Relaxed structures from a DFT study of gaseous Ir(allyl)(CO)3; name: (allyl)tricarbonyliridium

They can include metastable forms and fragments. An ion may have rearranged or come apart. Learned potentials proposed many of the starting structures.

The cation of Ir(allyl)(CO)3 (6 C, 5 H, 1 Ir and 3 O atoms, charge +1, doublet), relaxed in ωB97X-D3(BJ):
15
pbc="F F F"
Ir 0.301 -0.08 0.551
C -0.211 1.386 -1.035
C 0.384 0.232 -1.613
C -0.211 -1.037 -1.384
H 0.339 2.33 -1.071
H -1.301 1.488 -1.031
H 1.426 0.282 -1.958
H 0.339 -1.933 -1.686
H -1.301 -1.136 -1.409
C 0.936 1.236 1.881
O 1.286 2.013 2.62
C 0.932 -1.72 1.454
O 1.277 -2.675 1.945
C -1.563 -0.17 1.196
O -2.635 -0.216 1.542

The anion of Ir(allyl)(CO)3 (6 C, 5 H, 1 Ir and 3 O atoms, charge -1, doublet), relaxed in ωB97X-D3(BJ):
15
pbc="F F F"
Ir 0.236 -0.056 1.393
C -0.278 0.986 -0.458
C 0.155 0.167 -1.624
C -0.637 -0.481 -2.495
H 0.236 1.962 -0.479
H -1.36 1.189 -0.512
H 1.243 0.069 -1.753
H -1.73 -0.446 -2.404
H -0.221 -1.101 -3.297
C 1.723 1.136 1.488
O 2.625 1.876 1.482
C 0.733 -1.05 2.906
O 1.043 -1.676 3.83
C -1.39 -1.009 1.088
O -2.378 -1.568 0.833
